Relaxed surfaces of In3GaP4 (I-42m)

Miller indices refer to the conventional cell with roughly a = 5.8 Å, c = 11.5 Å. A slab's termination, or an adsorbate's site, needn't be the most stable one. Unless it was free, the lattice is the bulk crystal's, which may come from another functional.

A (110) slab (3 Ga, 9 In and 12 P atoms), relaxed in r2SCAN+rVV10 with the first 8 atoms held:
24
Lattice="7.0631 0 0 -2.345 6.6625 0 0 0 24.656" pbc="T T F"
P 5.939 0.796 11.252
In 3.532 0 11.363
In -1.172 3.331 11.363
P 1.235 4.127 11.474
In 0 0 13.404
P 2.368 0.96 13.404
Ga 2.359 3.331 13.404
P 4.599 4.11 13.404
P 1.359 4.04 6.987
P 6.093 0.687 7.187
In -0.85 3.134 7.687
In 1.48 6.424 7.687
Ga 7.029 0.024 9.258
P 2.219 0.796 9.316
In 2.334 3.349 9.266
P 4.704 4.305 9.316
P 1.2 4.152 15.302
In 3.493 0.018 15.526
P 5.912 0.815 15.546
In 5.861 3.362 15.526
Ga -2.034 6.442 17.031
In 2.66 3.118 17.083
P 2.338 0.689 17.72
P 4.845 4.228 17.72

A (102) slab (5 Ga, 15 In and 20 P atoms), relaxed in r2SCAN+rVV10:
40
Lattice="5.7728 0 0 0 16.3156 0 0 0 22.6985" pbc="T T F"
P 4.385 8.18 6.953
P 4.347 12.385 7.05
P 4.277 16.179 7.057
P 4.549 4.048 7.158
In 3.168 2.022 7.683
In 3.178 6.093 7.669
In 3.173 10.256 7.653
Ga 3.186 14.262 7.75
In 5.624 8.159 9.206
P 1.405 14.281 9.243
In 5.648 16.311 9.22
P 1.252 2.133 9.302
Ga 5.644 4.066 9.258
P 1.233 6.015 9.285
In 5.648 12.237 9.264
P 1.384 10.185 9.415
In 2.79 2.03 11.349
P 4.333 4.086 11.262
In 2.777 6.114 11.316
P 4.164 8.253 11.324
Ga 2.77 10.188 11.349
P 4.164 12.123 11.374
In 2.777 14.262 11.383
P 4.333 16.29 11.436
P 1.384 10.192 13.284
P 1.252 1.927 13.397
In 5.648 8.139 13.434
P 1.233 14.362 13.413
Ga 5.644 16.31 13.44
In 5.648 4.065 13.479
P 1.405 6.096 13.455
In 5.624 12.218 13.492
Ga 3.186 6.114 14.948
In 3.168 2.038 15.015
In 3.173 10.121 15.046
In 3.178 14.284 15.029
P 4.549 0.013 15.541
P 4.277 4.197 15.642
P 4.347 7.991 15.649
P 4.385 12.197 15.746

A (211) slab (5 Ga, 15 In and 20 P atoms), relaxed in r2SCAN+rVV10 with the first 15 atoms held:
40
Lattice="7.0631 0 0 -0.0141 10.7952 0 0 0 26.7104" pbc="T T F"
P 3.58 3.077 11.155
In 1.172 3.856 11.353
P 2.354 9.906 11.62
In 0 0 11.983
P 1.221 6.244 12.209
In 5.877 6.94 12.612
P 6.944 2.363 12.948
Ga 4.704 3.084 13.242
P 5.925 9.244 13.674
In 3.517 10.023 13.872
P 4.713 5.279 14.139
In 2.345 6.168 14.502
P 3.58 1.617 14.728
In 1.172 2.312 15.132
P 2.226 8.531 15.467
P 3.219 3.627 7.27
P 2.489 1.56 7.716
In 1.495 5.29 8.04
P 1.515 7.78 8.392
Ga 0.398 1.665 8.666
P 6.869 3.829 9.145
In 6.288 8.387 9.154
In 4.469 4.561 9.369
P 5.988 0.079 9.592
In 3.491 0.812 10.015
P 4.576 6.963 10.33
Ga 2.322 7.723 10.667
Ga 7.05 9.291 15.738
P 1.214 4.615 16.18
In 5.833 5.297 16.466
P 6.99 0.704 16.639
In 4.575 1.606 17.116
P 5.882 7.75 17.121
In 3.567 8.55 17.776
Ga 2.73 4.988 17.94
P 4.72 3.89 18.232
In 1.256 10.765 18.671
P 3.731 0.048 18.918
In 0.491 8.084 18.99
P 2.561 6.753 19.392

A (101) slab (6 Ga, 18 In and 24 P atoms), relaxed in r2SCAN+rVV10 with the first 22 atoms held:
48
Lattice="5.7728 0 0 0 12.8929 0 0 0 29.8253" pbc="T T F"
In 2.886 3.862 11.588
In 0 10.308 11.588
P 4.408 1.948 12.332
P 1.522 8.395 12.332
In 0 6.439 12.878
In 2.886 12.885 12.878
P 1.365 4.412 13.565
P 4.251 10.859 13.565
Ga 0 2.569 14.169
Ga 2.886 9.016 14.169
P 1.365 0.726 14.772
P 4.251 7.173 14.772
In 2.886 5.146 15.459
In 0 11.593 15.459
P 4.408 3.19 16.006
P 1.522 9.637 16.006
In 2.886 1.277 16.75
In 0 7.723 16.75
P 1.522 5.81 17.494
P 4.408 12.257 17.494
In 0 3.854 18.04
In 2.886 10.3 18.04
In 5.389 7.949 7.018
P 3.672 5.288 7.454
P 4.333 0.607 8.155
In 3.178 2.876 8.199
P 1.911 6.526 8.218
Ga 5.74 5.246 9.083
P 4.431 9.756 9.427
Ga 3.288 11.797 9.357
P 1.196 3.299 9.669
In 5.709 1.211 10.24
In 2.909 7.831 10.249
P 1.524 12.212 10.828
P 4.4 5.853 10.918
P 1.407 1.816 18.641
P 4.253 8.269 18.769
Ga 0.077 0.02 19.297
Ga 2.813 6.455 19.41
P 4.046 4.503 19.885
P 1.52 11.104 20.08
In 0.286 8.865 20.475
In 2.774 2.375 20.697
P 4.883 1.004 21.294
In 0.264 4.755 21.398
P 1.636 6.926 21.436
In 3.986 11.196 21.599
P 0.647 2.341 22.289

A (102) slab with C added as an adsorbate (1 C, 4 Ga, 12 In and 16 P atoms), relaxed in RPBE with the first 16 atoms held:
33
Lattice="5.9019 0 0 0 16.6801 0 0 0 20.7917" pbc="T T F"
P 4.43 8.354 5.716
P 4.384 12.66 5.783
P 4.319 16.535 5.777
P 4.594 4.143 5.877
In 3.208 10.48 6.445
In 3.211 2.067 6.46
In 3.209 6.221 6.466
Ga 3.216 14.583 6.538
In 5.788 16.668 7.92
Ga 5.759 4.156 7.99
In 5.747 8.331 7.966
In 5.774 12.522 7.987
P 1.275 2.175 8.132
P 1.444 14.6 8.111
P 1.262 6.145 8.151
P 1.396 10.414 8.255
P 4.366 4.19 10.027
P 4.226 8.426 10.124
P 4.247 12.37 10.219
P 4.38 16.677 10.171
In 2.855 2.089 10.276
In 2.802 6.253 10.313
Ga 2.811 10.419 10.265
In 2.789 14.556 10.417
Ga 0.347 0.241 11.622
In 0.262 4.153 11.836
In 0.27 8.267 11.784
C 1.154 15.088 11.87
In 0.043 12.085 12.199
P 1.746 10.242 12.422
P 1.492 2.048 12.515
P 1.519 6.215 12.588
P 0.106 14.507 13.058

A (102) slab with C added as an adsorbate (1 C, 4 Ga, 12 In and 16 P atoms), relaxed in RPBE with the first 16 atoms held:
33
Lattice="5.9019 0 0 0 16.6801 0 0 0 20.7917" pbc="T T F"
P 4.43 8.354 5.716
P 4.384 12.66 5.783
P 4.319 16.535 5.777
P 4.594 4.143 5.877
In 3.208 10.48 6.445
In 3.211 2.067 6.46
In 3.209 6.221 6.466
Ga 3.216 14.583 6.538
In 5.788 16.668 7.92
Ga 5.759 4.156 7.99
In 5.747 8.331 7.966
In 5.774 12.522 7.987
P 1.275 2.175 8.132
P 1.444 14.6 8.111
P 1.262 6.145 8.151
P 1.396 10.414 8.255
P 4.376 4.151 10.028
P 4.216 8.416 10.116
P 4.235 12.427 10.231
P 4.408 16.66 10.176
In 2.841 2.059 10.288
In 2.829 6.224 10.301
Ga 2.778 10.426 10.323
In 2.819 14.592 10.346
Ga 0.293 0.096 11.717
In 0.313 8.083 11.693
In 0.275 4.079 11.837
C 1.475 10.028 11.796
In 5.879 12.912 12.205
P 1.472 1.955 12.51
P 1.461 14.923 12.542
P 1.574 6.115 12.6
P 0.461 10.515 13.049

A (102) slab with C added as an adsorbate (1 C, 4 Ga, 12 In and 16 P atoms), relaxed in RPBE with the first 16 atoms held:
33
Lattice="5.9019 0 0 0 16.6801 0 0 0 20.7917" pbc="T T F"
P 4.43 8.354 5.716
P 4.384 12.66 5.783
P 4.319 16.535 5.777
P 4.594 4.143 5.877
In 3.208 10.48 6.445
In 3.211 2.067 6.46
In 3.209 6.221 6.466
Ga 3.216 14.583 6.538
In 5.788 16.668 7.92
Ga 5.759 4.156 7.99
In 5.747 8.331 7.966
In 5.774 12.522 7.987
P 1.275 2.175 8.132
P 1.444 14.6 8.111
P 1.262 6.145 8.151
P 1.396 10.414 8.255
P 4.361 4.177 10.019
P 4.245 8.405 10.129
P 4.377 0.043 10.214
P 4.221 12.391 10.16
In 2.8 2.096 10.271
In 2.807 6.246 10.308
Ga 2.855 10.389 10.27
In 2.79 14.622 10.44
In 0.347 12.174 11.715
In 0.273 4.183 11.805
In 0.28 8.279 11.805
C 1.156 14.229 11.921
Ga 0.002 0.401 12.042
P 1.754 10.246 12.43
P 1.51 2.097 12.539
P 1.535 6.219 12.587
P 0.027 14.905 12.975

A (102) slab with C added as an adsorbate (1 C, 4 Ga, 12 In and 16 P atoms), relaxed in RPBE with the first 16 atoms held:
33
Lattice="5.9019 0 0 0 16.6801 0 0 0 20.7917" pbc="T T F"
P 4.43 8.354 5.716
P 4.384 12.66 5.783
P 4.319 16.535 5.777
P 4.594 4.143 5.877
In 3.208 10.48 6.445
In 3.211 2.067 6.46
In 3.209 6.221 6.466
Ga 3.216 14.583 6.538
In 5.788 16.668 7.92
Ga 5.759 4.156 7.99
In 5.747 8.331 7.966
In 5.774 12.522 7.987
P 1.275 2.175 8.132
P 1.444 14.6 8.111
P 1.262 6.145 8.151
P 1.396 10.414 8.255
P 4.421 4.196 10.054
P 4.233 8.495 10.139
P 4.166 12.42 10.096
P 4.368 16.459 10.204
In 2.924 2.026 10.303
In 2.844 6.314 10.299
Ga 2.795 10.47 10.272
In 2.607 14.515 10.451
C 5.516 16.257 11.574
In 0.336 4.464 11.825
In 0.281 8.564 11.804
In 0.107 12.548 11.84
Ga 0.546 1.013 12.325
P 0.689 15.007 12.287
P 1.658 10.609 12.416
P 1.572 6.504 12.583
P 1.966 2.67 12.739

A (102) slab with C added as an adsorbate (1 C, 4 Ga, 12 In and 16 P atoms), relaxed in RPBE with the first 16 atoms held:
33
Lattice="5.9019 0 0 0 16.6801 0 0 0 20.7917" pbc="T T F"
P 4.43 8.354 5.716
P 4.384 12.66 5.783
P 4.319 16.535 5.777
P 4.594 4.143 5.877
In 3.208 10.48 6.445
In 3.211 2.067 6.46
In 3.209 6.221 6.466
Ga 3.216 14.583 6.538
In 5.788 16.668 7.92
Ga 5.759 4.156 7.99
In 5.747 8.331 7.966
In 5.774 12.522 7.987
P 1.275 2.175 8.132
P 1.444 14.6 8.111
P 1.262 6.145 8.151
P 1.396 10.414 8.255
P 4.393 4.367 10.117
P 4.129 8.405 10.075
P 4.24 12.323 10.15
P 4.505 16.613 10.236
In 2.928 2.109 10.292
Ga 2.781 10.363 10.269
In 2.905 14.521 10.345
In 2.588 6.284 10.389
C 5.484 4.631 11.508
Ga 0.411 16.281 11.733
In 0.076 8.3 11.829
In 0.274 12.26 11.802
P 0.678 5.834 12.235
P 1.648 10.226 12.413
In 0.332 2.965 12.504
P 1.469 14.389 12.529
P 1.976 1.183 12.626

A (102) slab (4 Ga, 12 In and 16 P atoms), relaxed in RPBE with the first 16 atoms held:
32
Lattice="5.9019 0 0 0 16.6801 0 0 0 20.7917" pbc="T T F"
P 4.43 8.354 5.716
P 4.384 12.66 5.783
P 4.319 16.535 5.777
P 4.594 4.143 5.877
In 3.208 10.48 6.445
In 3.211 2.067 6.46
In 3.209 6.221 6.466
Ga 3.216 14.583 6.538
In 5.788 16.668 7.92
Ga 5.759 4.156 7.99
In 5.747 8.331 7.966
In 5.774 12.522 7.987
P 1.275 2.175 8.132
P 1.444 14.6 8.111
P 1.262 6.145 8.151
P 1.396 10.414 8.255
P 4.346 4.165 10.032
P 4.213 8.432 10.141
P 4.223 12.403 10.157
P 4.396 16.656 10.181
In 2.827 2.055 10.298
In 2.794 6.249 10.326
Ga 2.808 10.421 10.296
In 2.836 14.589 10.373
In 0.254 4.098 11.84
In 0.259 8.357 11.826
In 0.257 12.512 11.828
Ga 0.267 16.676 11.751
P 1.646 10.438 12.407
P 1.433 1.922 12.5
P 1.363 14.721 12.515
P 1.477 6.222 12.576
